Relaxed surfaces of HgCd3Te4 (P-43m)

Miller indices refer to the conventional cell with roughly a = 6.5 Å. A slab's termination, or an adsorbate's site, needn't be the most stable one. Unless it was free, the lattice is the bulk crystal's, which may come from another functional.

A (100) slab with O added as an adsorbate (6 Cd, 2 Hg, 1 O and 8 Te atoms), relaxed in r2SCAN+rVV10 with the first 11 atoms held:
17
Lattice="6.5193 0 0 0 6.5193 0 0 0 27.4186" pbc="T T F"
Cd 3.26 0 7.455
Te 5.117 1.877 7.487
Te 1.402 4.643 7.487
Hg 0 0 9.157
Cd 3.26 3.26 9.181
Te 1.675 1.588 10.834
Te 4.844 4.931 10.834
Cd 0 3.26 12.36
Cd 3.26 0 12.559
Te 4.931 1.675 14.084
Te 1.588 4.844 14.084
Hg 0.054 0.031 15.747
Cd 3.421 3.494 15.688
O 3.086 2.167 17.372
Te 4.713 5.26 17.499
Cd 6.048 2.947 17.729
Te 1.568 1.117 17.892

A (100) slab with O added as an adsorbate (6 Cd, 2 Hg, 1 O and 8 Te atoms), relaxed in r2SCAN+rVV10 with the first 11 atoms held:
17
Lattice="6.5193 0 0 0 6.5193 0 0 0 27.4186" pbc="T T F"
Cd 3.26 0 7.455
Te 5.117 1.877 7.487
Te 1.402 4.643 7.487
Hg 0 0 9.157
Cd 3.26 3.26 9.181
Te 1.675 1.588 10.834
Te 4.844 4.931 10.834
Cd 0 3.26 12.36
Cd 3.26 0 12.559
Te 4.931 1.675 14.084
Te 1.588 4.844 14.084
Cd 2.888 2.917 15.626
Hg 6.425 6.251 15.789
O 4.096 3.728 17.296
Cd 5.99 2.843 17.39
Te 1.625 1.342 17.548
Te 4.754 5.557 17.826

A (100) slab with O added as an adsorbate (6 Cd, 2 Hg, 1 O and 8 Te atoms), relaxed in r2SCAN+rVV10 with the first 11 atoms held:
17
Lattice="6.5193 0 0 0 6.5193 0 0 0 27.4186" pbc="T T F"
Cd 3.26 0 7.455
Te 5.117 1.877 7.487
Te 1.402 4.643 7.487
Hg 0 0 9.157
Cd 3.26 3.26 9.181
Te 1.675 1.588 10.834
Te 4.844 4.931 10.834
Cd 0 3.26 12.36
Cd 3.26 0 12.559
Te 4.931 1.675 14.084
Te 1.588 4.844 14.084
Cd 3.075 3.055 15.71
Hg 0.221 0.223 15.793
Te 4.731 5.045 17.018
Cd 0.13 3.223 17.638
Te 2.011 1.315 17.658
O 3.911 5.792 18.504

A (100) slab with O added as an adsorbate (6 Cd, 2 Hg, 1 O and 8 Te atoms), relaxed in r2SCAN+rVV10 with the first 11 atoms held:
17
Lattice="6.5193 0 0 0 6.5193 0 0 0 27.4186" pbc="T T F"
Cd 3.26 0 7.455
Te 5.117 1.877 7.487
Te 1.402 4.643 7.487
Hg 0 0 9.157
Cd 3.26 3.26 9.181
Te 1.675 1.588 10.834
Te 4.844 4.931 10.834
Cd 0 3.26 12.36
Cd 3.26 0 12.559
Te 4.931 1.675 14.084
Te 1.588 4.844 14.084
O 4.596 2.907 15.526
Hg 6.435 6.421 15.796
Cd 2.756 3.739 16.401
Cd 5.938 3.312 17.309
Te 1.434 1.584 17.587
Te 4.486 5.556 17.721

A (100) slab with S added as an adsorbate (6 Cd, 2 Hg, 1 S and 8 Te atoms), relaxed in r2SCAN+rVV10 with the first 11 atoms held:
17
Lattice="6.5193 0 0 0 6.5193 0 0 0 27.4186" pbc="T T F"
Cd 3.26 0 7.455
Te 5.117 1.877 7.487
Te 1.402 4.643 7.487
Hg 0 0 9.157
Cd 3.26 3.26 9.181
Te 1.675 1.588 10.834
Te 4.844 4.931 10.834
Cd 0 3.26 12.36
Cd 3.26 0 12.559
Te 4.931 1.675 14.084
Te 1.588 4.844 14.084
Cd 3.324 3.358 15.729
Hg 6.374 6.433 15.78
Te 2.124 1.116 17.045
Te 4.696 5.034 17.562
Cd 6.504 3.287 18.36
S 1.554 1.803 19.306

A (100) slab (6 Cd, 2 Hg and 8 Te atoms), relaxed in r2SCAN+rVV10 with the first 11 atoms held:
16
Lattice="6.5193 0 0 0 6.5193 0 0 0 27.4186" pbc="T T F"
Cd 3.26 0 7.455
Te 5.117 1.877 7.487
Te 1.402 4.643 7.487
Hg 0 0 9.157
Cd 3.26 3.26 9.181
Te 1.675 1.588 10.834
Te 4.844 4.931 10.834
Cd 0 3.26 12.36
Cd 3.26 0 12.559
Te 4.931 1.675 14.084
Te 1.588 4.844 14.084
Cd 3.261 3.259 15.732
Hg 6.515 6.518 15.761
Te 1.88 1.396 17.424
Cd 0.013 3.256 17.426
Te 4.65 5.106 17.433
